Relaxed surfaces of UNiSi (Pnma)

Miller indices refer to the conventional cell with roughly a = 7.3 Å, b = 3.8 Å, c = 6.7 Å. A slab's termination, or an adsorbate's site, needn't be the most stable one. Unless it was free, the lattice is the bulk crystal's, which may come from another functional.

A (100) slab (8 Ni, 8 Si and 8 U atoms), relaxed in RPBE:
24
Lattice="7.573 0 0 -3.7857 6.905 0 0 0 21.9823" pbc="T T F"
Si 0.935 0.63 7.881
Si 4.722 0.63 7.881
Ni -0.959 6.629 8.621
Ni 2.827 6.629 8.621
U -0.939 2.638 8.956
U 2.848 2.638 8.956
U 0.902 4.444 9.068
U 4.688 4.444 9.068
Ni 0.941 0.378 10.275
Ni 4.728 0.378 10.275
Si -0.956 5.977 10.812
Si 2.83 5.977 10.812
Si 0.937 2.524 11.171
Si 4.723 2.524 11.171
Ni -0.952 3.831 11.708
Ni 2.835 3.831 11.708
U 2.794 0.991 12.916
U 6.581 0.991 12.916
U -2.831 6.09 13.027
U 0.955 6.09 13.027
Ni 0.934 3.177 13.362
Ni 4.721 3.177 13.362
Si -0.957 4.083 14.102
Si 2.829 4.083 14.102

A (100) slab with H added as an adsorbate (1 H, 8 Ni, 8 Si and 8 U atoms, net moment 6.9 μB), relaxed in RPBE with the first 12 atoms held:
25
Lattice="7.573 0 0 -3.7857 6.905 0 0 0 21.9823" pbc="T T F"
Si 0.935 0.63 6.631
Si 4.722 0.63 6.631
Ni -0.959 6.629 7.371
Ni 2.827 6.629 7.371
U -0.939 2.638 7.706
U 2.848 2.638 7.706
U 0.902 4.444 7.818
U 4.688 4.444 7.818
Ni 0.941 0.378 9.025
Ni 4.728 0.378 9.025
Si -0.956 5.977 9.562
Si 2.83 5.977 9.562
Si 0.94 2.535 9.901
Si 4.726 2.505 9.944
Ni -0.969 3.826 10.454
Ni 2.848 3.826 10.456
U 2.716 1.012 11.695
U 6.734 1.013 11.698
U -2.849 5.962 11.743
U 0.933 6.089 11.789
Ni 0.939 3.235 12.079
Ni 4.725 3.095 12.155
Si -0.959 4.071 12.868
Si 2.835 4.073 12.868
H 0.942 0.681 13.174

A (100) slab with O added as an adsorbate (8 Ni, 1 O, 8 Si and 8 U atoms, net moment 6.7 μB), relaxed in RPBE with the first 12 atoms held:
25
Lattice="7.573 0 0 -3.7857 6.905 0 0 0 21.9823" pbc="T T F"
Si 0.935 0.63 6.631
Si 4.722 0.63 6.631
Ni -0.959 6.629 7.371
Ni 2.827 6.629 7.371
U -0.939 2.638 7.706
U 2.848 2.638 7.706
U 0.902 4.444 7.818
U 4.688 4.444 7.818
Ni 0.941 0.378 9.025
Ni 4.728 0.378 9.025
Si -0.956 5.977 9.562
Si 2.83 5.977 9.562
Si 0.94 2.539 9.922
Si 4.728 2.542 9.923
Ni -0.938 3.807 10.493
Ni 2.822 3.807 10.492
U 2.897 1.026 11.714
U 6.561 1.025 11.719
U -2.848 5.947 11.742
U 0.936 6.005 11.733
Ni 4.728 3.139 12.156
Ni 0.941 3.189 12.205
O 0.943 1.169 12.858
Si -0.97 4.137 12.888
Si 2.85 4.136 12.886
